Relaxed point defects in MgSnAu2O4 (Pnnm)

Each is one defect in a periodic cell, named by the atoms that it adds and removes. Nearby atoms may have rearranged, and its site needn't be the most stable one. Unless it was free, the lattice is the bulk crystal's, which may come from another functional.

One Mg vacancy (Au24Mg11O48Sn12, charge -2), relaxed in r2SCAN:
95
Lattice="0 -10.9374 0 0 -5.4687 9.5428 -12.3172 0 0" pbc="T T T"
Sn -6.158 -5.469 0
Au -9.182 -3.655 0
O -7.124 -3.677 0
O -5.189 -1.789 0
Au -3.136 -1.839 -0.001
Sn -6.158 0.001 0
O -7.197 -11.824 1.586
O -5.118 -10.051 1.586
Au -3.038 -9.995 1.625
Sn -0.003 -8.252 1.569
Mg -6.16 -8.204 1.588
O -11.355 -6.422 1.594
Au -9.31 -6.393 1.585
O -7.212 -6.353 1.59
O -5.103 -4.586 1.589
Au -3.004 -4.552 1.586
O -0.96 -4.518 1.595
Sn -12.314 -2.687 1.569
Mg -6.155 -2.733 1.589
Au -9.276 -0.948 1.628
O -11.263 -11.95 1.791
O -1.051 -9.927 1.788
Au -3.136 -12.757 3.185
O -5.192 -12.731 3.184
Sn -6.158 -10.937 3.177
Mg 0.001 -10.937 3.172
O -11.246 -9.084 3.197
Au -9.18 -9.122 3.186
O -7.125 -9.143 3.183
O -5.184 -7.259 3.178
Au -3.12 -7.277 3.18
O -1.047 -7.299 3.188
Mg -12.316 -5.469 3.162
Sn -6.158 -5.469 3.178
Au -9.196 -3.668 3.183
O -7.131 -3.679 3.178
O -11.27 -3.639 3.191
O -1.069 -1.855 3.195
O -11.342 -6.408 4.74
O -0.973 -4.529 4.74
O -11.342 -11.876 4.797
Au -9.299 -11.857 4.78
O -7.206 -11.821 4.771
O -5.11 -10.052 4.771
Au -3.017 -10.019 4.78
O -0.974 -9.997 4.797
Mg -6.158 -8.203 4.771
Sn 0 -8.202 4.769
Au -9.299 -6.39 4.756
O -7.206 -6.353 4.77
O -5.109 -4.585 4.77
Au -3.015 -4.552 4.756
Sn -12.316 -2.734 4.77
Mg -6.157 -2.734 4.77
O -11.245 -14.551 6.344
O -1.046 -12.765 6.346
O -11.27 -9.105 6.35
O -1.07 -7.321 6.342
O -5.185 -12.726 6.363
Au -3.12 -12.741 6.354
Sn -6.158 -10.936 6.363
Mg 0.001 -10.936 6.376
Au -9.196 -9.132 6.358
O -7.131 -9.146 6.363
O -5.191 -7.263 6.358
Au -3.136 -7.286 6.351
Sn -6.158 -5.469 6.363
Mg 0.001 -5.467 6.367
Au -9.179 -3.653 6.351
O -7.123 -3.674 6.357
O -1.053 -4.454 7.747
O -11.264 -6.478 7.75
Au -3.04 -15.46 7.907
O -11.356 -11.887 7.943
Au -9.31 -11.855 7.95
O -0.96 -9.983 7.943
Au -9.277 -6.415 7.911
Mg -6.16 -13.673 7.952
Sn -0.003 -13.718 7.967
O -7.212 -11.819 7.952
O -5.104 -10.053 7.952
Au -3.005 -10.015 7.952
Sn -12.314 -8.153 7.97
Mg -6.156 -8.201 7.954
O -7.197 -6.354 7.956
O -5.119 -4.583 7.955
Au -9.179 -14.569 9.536
O -7.127 -14.616 9.541
O -11.208 -14.407 9.539
Au -3.134 -12.754 9.538
O -1.068 -12.783 9.539
O -5.192 -12.728 9.541
Mg 0.001 -10.937 9.54
O -11.247 -9.09 9.541
O -1.108 -7.467 9.542

One Au vacancy (Au23Mg12O48Sn12, charge -1), loosely relaxed in r2SCAN:
95
Lattice="0 -10.9374 0 0 -5.4687 9.5428 -12.3172 0 0" pbc="T T T"
Mg -12.28 -10.897 -0.001
O -11.28 -9.08 -0.001
Mg -0.001 -5.466 -0.001
O -11.269 -3.61 0
Au -9.185 -3.647 -0.001
O -5.205 -1.753 0
Au -3.148 -1.786 -0.001
O -7.22 -11.836 1.611
O -5.089 -10.076 1.631
Au -3.019 -10.033 1.618
O -0.978 -10.006 1.615
Sn -12.273 -8.223 1.553
Mg -6.204 -8.231 1.551
O -11.341 -6.395 1.592
Au -9.297 -6.39 1.579
O -7.221 -6.346 1.584
O -5.109 -4.572 1.588
Au -3.028 -4.534 1.587
O -0.977 -4.513 1.587
Mg -6.16 -2.723 1.589
Sn -0.002 -2.721 1.588
O -11.332 -0.94 1.597
Au -9.287 -0.914 1.596
Au -3.136 -12.759 3.19
O -5.186 -12.743 3.196
Mg -12.315 -10.934 3.183
Sn -6.159 -10.945 3.184
O -7.14 -9.157 3.193
O -11.255 -9.093 3.188
Au -9.181 -9.139 3.18
O -5.19 -7.271 3.159
Au -3.132 -7.296 3.157
O -1.043 -7.333 3.155
Sn -6.16 -5.476 3.17
Mg -0.002 -5.472 3.17
Au -9.185 -3.652 3.178
O -7.133 -3.682 3.178
O -11.271 -3.61 3.181
O -1.052 -1.848 3.188
Sn -0.002 -13.672 4.784
O -11.347 -11.879 4.775
Au -9.293 -11.864 4.779
O -7.209 -11.831 4.78
O -5.106 -10.063 4.781
Au -3.024 -10.027 4.779
O -0.973 -10 4.78
Mg -6.159 -8.213 4.762
Sn -0.002 -8.205 4.756
O -11.348 -6.411 4.766
Au -9.294 -6.395 4.765
O -7.208 -6.361 4.761
O -5.107 -4.595 4.758
Au -3.024 -4.558 4.758
O -0.972 -4.529 4.76
Mg -6.157 -2.744 4.779
O -5.187 -7.275 6.345
Au -3.137 -7.291 6.35
O -7.138 -3.685 6.347
O -11.254 -14.56 6.354
Au -3.13 -12.764 6.382
O -1.041 -12.8 6.384
O -5.188 -12.739 6.382
Sn -6.159 -10.946 6.37
Mg -0.001 -10.941 6.371
O -7.135 -9.154 6.361
O -11.273 -9.082 6.361
Au -9.188 -9.134 6.364
O -1.053 -7.319 6.351
Mg -12.315 -5.466 6.357
Sn -6.16 -5.476 6.358
Au -9.18 -3.659 6.364
O -0.976 -15.474 7.923
O -11.335 -11.865 7.949
O -11.336 -6.41 7.945
Au -9.289 -6.389 7.95
O -7.219 -6.369 7.931
O -5.088 -4.607 7.909
Au -3.019 -4.564 7.918
Sn -12.271 -13.69 7.988
Mg -6.202 -13.699 7.99
Au -9.294 -11.863 7.959
O -7.221 -11.817 7.957
O -5.11 -10.04 7.951
Au -3.028 -10.003 7.953
O -0.977 -9.983 7.953
Mg -6.161 -8.191 7.952
Sn -0.003 -8.192 7.953
Sn -6.204 -16.362 9.541
O -7.099 -14.616 9.541
O -1.058 -12.755 9.54
O -5.173 -12.7 9.541
Au -3.128 -12.726 9.539
Sn -6.163 -10.932 9.541
O -7.131 -9.139 9.541
O -1.054 -7.3 9.542

One Sn vacancy (Au24Mg12O48Sn11, charge -4), loosely relaxed in r2SCAN:
95
Lattice="0 -10.9374 0 0 -5.4687 9.5428 -12.3172 0 0" pbc="T T T"
Sn -6.163 -10.929 0.002
O -7.126 -9.139 0.001
O -5.193 -7.266 0
Sn -6.155 -5.476 0.001
Mg -0.014 -10.858 0.06
Mg -12.304 -5.54 0.054
O -7.2 -11.834 1.59
O -1.096 -10.307 1.593
Au -3.032 -10.114 1.592
O -5.138 -10.041 1.59
Mg -6.158 -8.203 1.59
O -7.18 -6.366 1.589
Au -9.286 -6.286 1.587
O -11.221 -6.096 1.585
O -5.116 -4.573 1.589
Au -3.031 -4.523 1.585
O -1.007 -4.495 1.586
Mg -6.159 -2.735 1.59
Sn 0 -2.734 1.589
O -11.311 -0.972 1.593
Au -9.286 -0.938 1.595
Mg -0.014 -10.864 3.124
Mg -12.303 -5.546 3.12
Au -3.125 -12.763 3.193
O -5.198 -12.727 3.184
Sn -6.162 -10.931 3.178
Au -9.19 -9.15 3.244
O -7.123 -9.141 3.18
O -5.192 -7.268 3.179
Au -3.124 -7.257 3.234
Sn -6.155 -5.478 3.177
O -7.121 -3.683 3.183
O -11.267 -3.588 3.201
Au -9.194 -3.649 3.188
O -1.05 -1.886 3.202
O -11.176 -9.246 3.365
O -1.138 -7.167 3.357
Sn 0.001 -8.203 4.625
Sn 0 -13.674 4.802
O -11.348 -11.887 4.775
Au -9.308 -11.87 4.778
O -7.206 -11.826 4.773
O -5.118 -10.052 4.775
Au -3.024 -10.024 4.775
O -1 -10.012 4.799
Mg -6.157 -8.204 4.767
O -11.314 -6.396 4.798
Au -9.291 -6.382 4.777
O -7.197 -6.357 4.775
O -5.111 -4.583 4.772
Au -3.009 -4.544 4.772
O -0.969 -4.526 4.77
Mg -6.16 -2.735 4.77
O -1.043 -7.322 6.35
O -11.274 -14.551 6.372
Au -3.113 -12.752 6.362
O -1.043 -12.795 6.368
O -5.189 -12.731 6.359
Sn -6.159 -10.937 6.361
Mg 0 -10.936 6.361
O -11.274 -9.078 6.353
Au -9.204 -9.117 6.365
O -7.128 -9.144 6.363
O -5.186 -7.26 6.365
Au -3.111 -7.279 6.362
Sn -6.159 -5.469 6.361
Mg 0.001 -5.468 6.361
Au -9.206 -3.654 6.365
O -7.131 -3.677 6.357
Au -3.026 -15.486 7.948
O -1.003 -15.477 7.924
O -11.316 -11.86 7.922
Au -9.292 -11.847 7.947
O -7.198 -11.822 7.947
O -5.111 -10.049 7.949
Au -3.009 -10 7.946
O -0.969 -9.986 7.948
Sn 0.001 -8.199 7.919
O -5.12 -4.581 7.947
Mg -6.16 -13.671 7.956
Mg -6.157 -8.203 7.952
O -11.348 -6.41 7.951
Au -9.308 -6.389 7.953
O -7.206 -6.355 7.951
Sn 0 -13.669 8.097
O -11.18 -14.706 9.366
O -1.142 -12.627 9.357
Au -9.194 -14.614 9.49
Au -3.126 -12.715 9.483
Au -9.193 -9.106 9.528
O -7.119 -9.148 9.538
O -11.267 -9.048 9.519
O -5.196 -7.254 9.54
Au -3.124 -7.285 9.533
O -1.051 -7.347 9.52

One Sn vacancy (Au24Mg12O48Sn11, charge -2, atomic moments summing to 1.9 μB), loosely relaxed in r2SCAN:
95
Lattice="0 -10.9374 0 0 -5.4687 9.5428 -12.3172 0 0" pbc="T T T"
Sn -6.163 -10.931 0
Mg 0 -10.868 0.048
O -7.134 -9.142 0.004
O -5.184 -7.264 0.004
Mg -0.003 -5.534 0.045
O -5.185 -1.786 -0.001
O -7.203 -11.833 1.592
O -1.096 -10.304 1.592
Au -3.026 -10.176 1.601
O -5.123 -10.049 1.592
Mg -6.159 -8.202 1.589
O -7.196 -6.356 1.586
Au -9.292 -6.228 1.581
O -11.221 -6.098 1.586
O -5.114 -4.572 1.587
Au -3.034 -4.534 1.586
O -1.012 -4.495 1.584
Mg -6.158 -2.734 1.589
Sn 0 -2.733 1.588
O -11.305 -0.971 1.593
Au -9.283 -0.929 1.599
Mg -12.315 -10.869 3.132
Mg 0.001 -5.535 3.13
Au -3.118 -12.76 3.196
O -5.182 -12.723 3.185
Sn -6.165 -10.93 3.18
Au -9.196 -9.145 3.24
O -7.133 -9.141 3.175
O -5.183 -7.263 3.175
Au -3.118 -7.245 3.244
Sn -6.155 -5.474 3.178
O -7.132 -3.681 3.18
O -11.265 -3.589 3.197
Au -9.197 -3.644 3.191
O -1.053 -1.877 3.198
O -1.136 -7.172 3.339
O -11.176 -9.237 3.354
Sn 0.001 -8.2 4.627
Sn -12.315 -13.672 4.805
O -11.339 -11.887 4.776
Au -9.303 -11.866 4.779
O -7.208 -11.826 4.771
O -5.112 -10.05 4.773
Au -3.024 -10.019 4.764
O -1.005 -10.009 4.786
Mg -6.157 -8.201 4.765
O -11.31 -6.395 4.79
Au -9.29 -6.389 4.775
O -7.202 -6.356 4.771
O -5.11 -4.579 4.769
Au -3.014 -4.532 4.771
O -0.977 -4.518 4.769
Mg -6.159 -2.735 4.772
O -1.045 -7.323 6.344
O -11.272 -14.549 6.377
O -1.047 -12.789 6.369
O -5.178 -12.725 6.363
Au -3.11 -12.739 6.367
Sn -6.158 -10.937 6.361
Mg 0.001 -10.936 6.36
O -11.27 -9.083 6.351
Au -9.207 -9.135 6.361
O -7.139 -9.149 6.358
O -5.182 -7.259 6.362
Au -3.112 -7.275 6.357
Sn -6.159 -5.468 6.361
Mg 0.001 -5.467 6.36
Au -9.205 -3.66 6.372
O -7.136 -3.677 6.359
O -1.007 -15.477 7.93
O -11.311 -11.862 7.934
O -7.204 -11.823 7.949
Au -3.014 -10.006 7.949
O -0.978 -9.985 7.945
Mg -6.158 -8.201 7.95
Sn -0.002 -8.2 7.914
O -5.115 -4.58 7.95
Au -3.027 -15.484 7.951
Mg -6.16 -13.673 7.957
Au -9.292 -11.857 7.961
O -5.109 -10.048 7.951
O -11.34 -6.416 7.951
Au -9.303 -6.405 7.957
O -7.208 -6.358 7.953
Sn 0.001 -13.671 8.094
O -11.181 -14.701 9.382
O -1.141 -12.635 9.367
Au -9.2 -14.631 9.484
Au -3.12 -12.726 9.49
Sn -6.152 -10.944 9.541
O -7.135 -9.151 9.537
O -11.264 -9.056 9.521
Au -9.199 -9.111 9.527
Au -3.12 -7.292 9.533
O -1.052 -7.345 9.522

One Sn vacancy (Au24Mg12O48Sn11, charge -3, atomic moments summing to 1 μB), loosely relaxed in r2SCAN:
95
Lattice="0 -10.9374 0 0 -5.4687 9.5428 -12.3172 0 0" pbc="T T T"
Sn -6.165 -10.928 0.001
O -7.125 -9.138 0.004
O -5.184 -7.264 0.002
Mg -12.311 -5.537 0.049
Sn -6.153 -5.476 0.002
Mg -0.006 -10.861 0.054
O -7.203 -11.834 1.591
O -1.098 -10.308 1.594
Au -3.027 -10.133 1.596
O -5.129 -10.044 1.592
Mg -6.159 -8.202 1.589
O -7.19 -6.361 1.586
Au -9.291 -6.271 1.586
O -11.22 -6.095 1.584
O -5.114 -4.571 1.587
Au -3.031 -4.521 1.586
O -1.007 -4.496 1.584
Mg -6.159 -2.734 1.589
Sn 0 -2.733 1.589
O -11.309 -0.97 1.594
Au -9.286 -0.945 1.597
Mg -0.006 -10.866 3.128
Mg -12.311 -5.542 3.125
Au -3.121 -12.752 3.19
O -5.189 -12.723 3.184
Sn -6.165 -10.929 3.178
Au -9.197 -9.151 3.243
O -7.133 -9.141 3.177
O -5.192 -7.266 3.175
Au -3.125 -7.255 3.229
Sn -6.153 -5.477 3.176
Au -9.195 -3.655 3.191
O -7.126 -3.683 3.18
O -11.265 -3.587 3.199
O -1.053 -1.883 3.201
O -1.139 -7.169 3.347
O -11.177 -9.239 3.358
Sn -0.004 -8.2 4.624
Sn -12.316 -13.674 4.802
O -11.343 -11.886 4.775
Au -9.305 -11.863 4.777
O -7.207 -11.825 4.771
O -5.117 -10.052 4.773
Au -3.024 -10.027 4.77
O -1.002 -10.011 4.793
Mg -6.157 -8.201 4.766
O -11.313 -6.396 4.794
Au -9.291 -6.388 4.773
O -7.199 -6.355 4.773
O -5.111 -4.581 4.769
Au -3.011 -4.537 4.769
O -0.972 -4.522 4.769
Mg -6.159 -2.735 4.77
O -1.044 -7.323 6.348
O -11.273 -14.549 6.372
Au -3.11 -12.752 6.367
O -1.044 -12.793 6.37
O -5.182 -12.727 6.361
Sn -6.159 -10.937 6.36
Mg 0.001 -10.936 6.36
O -11.273 -9.08 6.351
Au -9.206 -9.121 6.363
O -7.135 -9.146 6.36
O -5.184 -7.259 6.364
Au -3.112 -7.281 6.363
Sn -6.159 -5.468 6.361
Mg 0.001 -5.467 6.36
Au -9.205 -3.654 6.366
O -7.132 -3.677 6.358
O -1.004 -15.476 7.927
O -11.314 -11.86 7.928
O -7.199 -11.821 7.948
O -0.974 -9.986 7.946
Sn -0.001 -8.198 7.917
O -5.117 -4.581 7.948
Au -3.026 -15.485 7.954
Mg -6.16 -13.672 7.956
Au -9.292 -11.848 7.955
O -5.11 -10.049 7.951
Au -3.012 -10.008 7.951
Mg -6.158 -8.201 7.951
O -11.345 -6.412 7.952
Au -9.306 -6.399 7.958
O -7.207 -6.356 7.952
Sn -12.311 -13.672 8.097
O -11.177 -14.703 9.374
O -1.139 -12.633 9.364
Au -9.192 -14.618 9.495
Au -3.119 -12.721 9.486
O -7.129 -9.151 9.537
O -11.264 -9.051 9.519
Au -9.197 -9.121 9.534
O -5.191 -7.253 9.541
Au -3.122 -7.281 9.534
O -1.052 -7.348 9.52

One Sn vacancy (Au24Mg12O48Sn11, charge -1, atomic moments summing to 1 μB), loosely relaxed in r2SCAN:
95
Lattice="0 -10.9374 0 0 -5.4687 9.5428 -12.3172 0 0" pbc="T T T"
Mg -12.316 -10.87 0.045
O -7.138 -9.144 0.003
O -5.181 -7.265 0.004
Sn -6.15 -5.475 -0.001
Mg -0.006 -5.534 0.043
O -5.181 -1.786 -0.001
O -7.205 -11.831 1.591
O -1.101 -10.309 1.591
Au -3.024 -10.205 1.604
O -5.119 -10.054 1.591
Mg -6.159 -8.203 1.589
O -7.199 -6.353 1.587
Au -9.295 -6.235 1.595
O -11.217 -6.095 1.587
O -5.11 -4.572 1.587
Au -3.032 -4.526 1.584
O -1.012 -4.497 1.583
Mg -6.158 -2.734 1.588
Sn 0.001 -2.732 1.587
O -11.301 -0.967 1.593
Au -9.281 -0.92 1.594
Mg -12.313 -10.871 3.132
Mg -0.002 -5.533 3.135
O -5.176 -12.723 3.185
Au -3.115 -12.746 3.197
Sn -6.164 -10.931 3.18
O -7.141 -9.143 3.176
O -5.183 -7.261 3.174
Au -3.118 -7.234 3.24
Sn -6.153 -5.472 3.18
O -7.135 -3.68 3.177
O -11.263 -3.588 3.197
Au -9.198 -3.643 3.184
O -1.054 -1.878 3.199
Au -9.2 -9.165 3.263
O -1.137 -7.173 3.335
O -11.174 -9.236 3.352
Sn -0.003 -8.198 4.626
Sn -12.315 -13.673 4.806
O -11.333 -11.887 4.776
Au -9.301 -11.867 4.772
O -7.211 -11.826 4.77
O -5.111 -10.05 4.77
Au -3.023 -10.014 4.753
O -1.006 -10.01 4.781
Mg -6.158 -8.199 4.765
O -11.308 -6.397 4.788
Au -9.29 -6.392 4.774
O -7.204 -6.356 4.77
O -5.109 -4.576 4.769
Au -3.015 -4.521 4.772
O -0.978 -4.516 4.77
Mg -6.159 -2.736 4.772
O -11.267 -9.084 6.347
O -1.046 -7.324 6.341
O -11.271 -14.547 6.379
O -1.047 -12.787 6.37
O -5.173 -12.723 6.363
Au -3.108 -12.735 6.37
Sn -6.157 -10.936 6.36
Mg 0.001 -10.935 6.359
O -7.145 -9.15 6.357
Au -9.209 -9.137 6.365
O -5.18 -7.259 6.362
Au -3.112 -7.278 6.357
Sn -6.159 -5.468 6.36
Mg 0.001 -5.467 6.36
O -7.139 -3.676 6.359
Au -9.206 -3.649 6.368
O -1.009 -15.476 7.933
O -11.308 -11.862 7.937
O -7.208 -11.822 7.949
O -0.98 -9.986 7.943
Mg -6.158 -8.201 7.949
Sn -0.003 -8.2 7.913
O -5.114 -4.579 7.95
Au -3.027 -15.483 7.96
Mg -6.159 -13.673 7.955
Au -9.293 -11.853 7.962
O -5.108 -10.048 7.951
Au -3.015 -10.012 7.953
O -11.339 -6.417 7.951
Au -9.303 -6.407 7.959
O -7.209 -6.36 7.952
Sn -0.001 -13.673 8.094
O -11.179 -14.697 9.385
O -1.142 -12.638 9.37
Sn -6.163 -16.401 9.539
Au -9.201 -14.618 9.477
Au -3.118 -12.732 9.492
O -7.14 -9.152 9.537
O -11.262 -9.057 9.52
Au -9.201 -9.128 9.538
Au -3.118 -7.291 9.53
O -1.053 -7.346 9.521

One interstitial O atom (Au24Mg12O49Sn12, charge -2), loosely relaxed in r2SCAN:
97
Lattice="0 -10.9374 0 0 -5.4687 9.5428 -12.3172 0 0" pbc="T T T"
O -5.168 -7.265 0.003
Au -3.095 -7.316 0.041
O -7.129 -3.685 0.007
Au -3.143 -1.818 0.009
O -1.074 -1.85 0.006
O -1.003 -7.344 0.069
Mg -12.194 -5.51 0.137
Au -2.978 -10.033 1.517
O -0.921 -10.032 1.451
Sn -12.283 -2.781 1.541
O -11.29 -0.985 1.508
O -7.185 -11.827 1.587
O -5.091 -10.058 1.579
Sn -12.282 -8.249 1.635
Mg -6.143 -8.209 1.589
Au -9.256 -6.406 1.619
O -7.185 -6.357 1.588
O -5.094 -4.591 1.596
Mg -6.142 -2.74 1.587
Au -9.256 -0.94 1.557
O -11.291 -6.452 1.669
Au -2.98 -4.566 1.66
O -0.923 -4.563 1.727
Mg -12.193 -10.98 3.038
O -1 -1.873 3.109
Au -3.093 -1.84 3.14
O -5.168 -12.733 3.174
Sn -6.14 -10.939 3.175
O -7.13 -9.155 3.167
O -11.252 -9.092 3.205
Au -9.192 -9.121 3.19
O -5.197 -7.268 3.189
Au -3.144 -7.283 3.174
O -1.073 -7.32 3.172
Sn -6.149 -5.469 3.185
O -7.108 -3.672 3.181
O -11.207 -3.603 3.189
Au -9.153 -3.648 3.193
Mg -12.282 -5.497 3.258
O -1.054 -10.136 4.254
Au -3.05 -10.115 4.547
Sn -12.288 -13.609 4.748
O -11.329 -11.83 4.757
Au -9.287 -11.836 4.776
O -7.197 -11.832 4.766
O -5.125 -10.051 4.771
Mg -6.173 -8.207 4.772
O -11.374 -6.501 4.786
Au -9.335 -6.444 4.776
O -7.228 -6.345 4.764
O -5.097 -4.584 4.769
Au -2.985 -4.491 4.762
O -0.924 -4.443 4.774
Mg -6.131 -2.733 4.767
Sn -0.259 -8.273 4.866
Au -9.155 -14.562 6.363
O -11.222 -14.481 6.36
O -5.174 -12.724 6.36
Au -3.118 -12.72 6.365
O -1.039 -12.738 6.358
Sn -6.159 -10.936 6.361
Mg -0.197 -10.834 6.352
O -7.145 -9.153 6.36
O -1.385 -9.156 6.358
O -11.26 -9.113 6.36
Au -9.217 -9.133 6.363
O -5.207 -7.264 6.356
Au -3.154 -7.056 6.359
O -1.13 -6.819 6.374
Sn -6.161 -5.473 6.357
Mg -12.189 -5.387 6.359
O -7.108 -3.67 6.359
O -0.923 -15.38 7.944
Au -9.289 -11.835 7.945
O -5.122 -10.052 7.947
Sn -0.261 -8.267 7.852
Mg -6.171 -8.207 7.946
O -11.366 -6.499 7.937
O -5.098 -4.585 7.946
Au -2.985 -15.433 7.95
Mg -6.132 -13.671 7.951
Sn -12.29 -13.608 7.971
O -11.333 -11.829 7.963
O -7.199 -11.833 7.953
Au -9.33 -6.443 7.951
O -7.224 -6.346 7.955
Au -3.05 -10.116 8.174
O -1.055 -10.125 8.469
Au -9.152 -14.586 9.531
O -7.107 -14.611 9.538
O -11.206 -14.538 9.532
Sn -6.141 -10.939 9.541
O -11.251 -9.093 9.519
Au -9.192 -9.12 9.532
O -5.194 -7.269 9.531
Mg -12.281 -5.497 9.46
Sn -6.146 -5.469 9.534

One interstitial O atom (Au24Mg12O49Sn12, charge -1, atomic moments summing to 1 μB), loosely relaxed in r2SCAN:
97
Lattice="0 -10.9374 0 0 -5.4687 9.5428 -12.3172 0 0" pbc="T T T"
O -7.106 -9.139 -0.001
O -5.161 -7.259 0.006
Au -3.096 -7.309 0.045
Sn -6.148 -5.469 0.003
O -7.131 -3.684 0.007
O -1.082 -1.854 0.004
Au -3.145 -1.819 0.003
O -1.011 -7.341 0.065
Mg -12.192 -5.51 0.137
O -0.935 -10.03 1.45
Au -2.984 -10.033 1.521
Sn -12.282 -2.781 1.542
O -11.291 -0.987 1.501
O -7.182 -11.823 1.589
O -5.085 -10.056 1.581
Sn -12.282 -8.248 1.632
Mg -6.144 -8.205 1.591
Au -9.257 -6.405 1.619
O -7.184 -6.356 1.593
O -5.087 -4.586 1.598
Mg -6.145 -2.737 1.588
Au -9.255 -0.942 1.552
O -11.294 -6.452 1.671
Au -2.986 -4.559 1.66
O -0.936 -4.561 1.725
Mg -12.18 -10.985 3.03
O -1.008 -1.87 3.111
Au -3.092 -1.83 3.145
O -5.157 -12.726 3.177
Sn -6.148 -10.937 3.178
O -7.127 -9.151 3.174
O -11.256 -9.092 3.208
Au -9.191 -9.12 3.189
O -5.186 -7.263 3.192
Au -3.142 -7.28 3.185
O -1.08 -7.323 3.174
Sn -6.152 -5.464 3.188
O -7.107 -3.667 3.181
O -11.212 -3.602 3.187
Au -9.154 -3.648 3.191
Mg -12.281 -5.494 3.258
O -1.051 -10.125 4.23
Au -3.02 -10.118 4.516
Sn -12.287 -13.616 4.748
Mg -6.132 -13.668 4.769
O -11.335 -11.83 4.76
Au -9.286 -11.836 4.776
O -7.193 -11.826 4.77
O -5.093 -10.053 4.766
Mg -6.17 -8.203 4.774
O -11.37 -6.502 4.784
Au -9.33 -6.449 4.776
O -7.225 -6.344 4.767
O -5.094 -4.582 4.772
Au -2.99 -4.496 4.766
O -0.933 -4.449 4.775
Sn -0.243 -8.268 4.859
O -1.415 -9.203 6.338
Au -9.157 -14.562 6.362
O -11.227 -14.488 6.361
O -5.162 -12.716 6.363
Au -3.115 -12.706 6.369
O -1.046 -12.741 6.359
Sn -6.157 -10.932 6.361
Mg -0.171 -10.858 6.357
O -7.145 -9.152 6.358
O -11.283 -9.115 6.362
Au -9.226 -9.135 6.36
O -5.202 -7.259 6.36
Au -3.152 -7.062 6.359
O -1.124 -6.859 6.366
Sn -6.165 -5.469 6.362
Mg -12.196 -5.397 6.36
O -7.108 -3.664 6.36
O -0.935 -15.386 7.943
Au -9.288 -11.834 7.941
Sn -0.257 -8.268 7.856
Mg -6.173 -8.203 7.948
O -11.371 -6.503 7.935
Au -9.332 -6.446 7.946
O -5.092 -4.582 7.95
Au -2.989 -15.433 7.951
Mg -6.134 -13.669 7.954
Sn -12.288 -13.615 7.971
O -11.334 -11.831 7.962
O -7.196 -11.829 7.954
O -5.11 -10.051 7.952
O -7.228 -6.344 7.955
Au -3.04 -10.117 8.196
O -1.056 -10.116 8.469
Au -9.154 -14.585 9.532
O -11.212 -14.54 9.535
O -11.257 -9.093 9.513
Au -9.194 -9.12 9.529
O -5.19 -7.265 9.532
Mg -12.281 -5.497 9.459
Sn -6.152 -5.466 9.532

One interstitial Mg atom (Au24Mg13O48Sn12, charge +2), loosely relaxed in r2SCAN:
97
Lattice="0 -10.9374 0 0 -5.4687 9.5428 -12.3172 0 0" pbc="T T T"
Au -9.16 -9.158 0.018
O -11.241 -9.097 0.002
O -7.116 -9.144 0.003
O -5.152 -7.253 0.007
Mg -12.294 -5.474 0.02
Sn -6.136 -5.464 0.024
O -7.12 -3.675 0.008
O -1.033 -1.85 -0.001
O -5.159 -1.784 0.004
Au -3.114 -1.783 0.017
O -7.194 -11.822 1.579
O -5.079 -10.043 1.579
Au -3.003 -10.01 1.553
O -0.955 -9.994 1.576
Sn -12.296 -8.208 1.587
Mg -6.136 -8.198 1.59
O -11.317 -6.422 1.596
Au -9.269 -6.394 1.622
O -7.193 -6.354 1.601
O -5.079 -4.576 1.6
Au -3.001 -4.546 1.625
O -0.952 -4.528 1.594
Sn -12.298 -2.739 1.586
Mg -6.137 -2.73 1.59
O -11.321 -0.952 1.578
Au -9.272 -0.924 1.551
O -5.152 -12.72 3.172
Au -3.11 -12.746 3.179
Mg -12.296 -10.942 3.153
Sn -6.137 -10.932 3.156
O -11.246 -9.1 3.193
Au -9.164 -9.124 3.185
O -7.121 -9.143 3.172
O -5.156 -7.252 3.177
O -1.032 -7.317 3.17
Au -3.111 -7.248 3.161
Mg -12.295 -5.473 3.175
Sn -6.136 -5.464 3.184
Au -9.159 -3.687 3.159
O -7.115 -3.675 3.175
O -11.242 -3.627 3.173
O -1.029 -1.847 3.19
Au -9.195 -11.979 4.559
Au -3.08 -9.897 4.564
O -11.277 -11.915 4.712
O -1.003 -9.967 4.705
O -7.157 -11.829 4.753
O -5.116 -10.035 4.753
Sn -12.294 -8.187 4.754
Mg -6.132 -8.187 4.759
O -11.318 -6.404 4.769
Au -9.269 -6.361 4.754
O -7.192 -6.348 4.771
O -5.083 -4.579 4.771
Au -3.007 -4.571 4.758
O -0.957 -4.542 4.769
Sn -12.301 -2.759 4.754
Mg -6.14 -2.74 4.758
O -11.245 -14.53 6.358
Au -3.188 -12.946 6.36
O -1.074 -12.854 6.358
O -5.198 -12.741 6.361
Mg -10.768 -10.97 6.36
Sn -6.138 -10.932 6.361
Mg -1.5 -10.917 6.354
O -7.077 -9.123 6.361
O -11.201 -9.031 6.358
Au -9.088 -8.934 6.362
O -1.029 -7.351 6.356
Au -3.111 -7.285 6.359
O -5.153 -7.249 6.361
Mg -12.296 -5.474 6.357
Sn -6.137 -5.463 6.361
O -7.121 -3.678 6.361
Au -9.162 -3.648 6.36
O -0.954 -15.481 7.946
O -11.317 -6.405 7.945
Sn -12.3 -13.697 7.961
Mg -6.14 -13.677 7.963
O -11.272 -11.917 8.01
O -7.157 -11.829 7.97
O -5.116 -10.035 7.967
O -0.998 -9.969 8.004
Sn -12.294 -8.188 7.96
Mg -6.133 -8.187 7.963
Au -9.267 -6.364 7.957
O -7.191 -6.349 7.951
O -5.081 -4.579 7.951
Au -3.003 -4.576 7.962
Au -9.193 -11.977 8.156
Au -3.077 -9.892 8.151
Sn -6.137 -16.401 9.538
O -1.027 -12.785 9.523
Au -3.109 -12.749 9.536
O -11.246 -9.099 9.524
Au -9.163 -9.125 9.539
Mg -12.296 -5.474 9.54
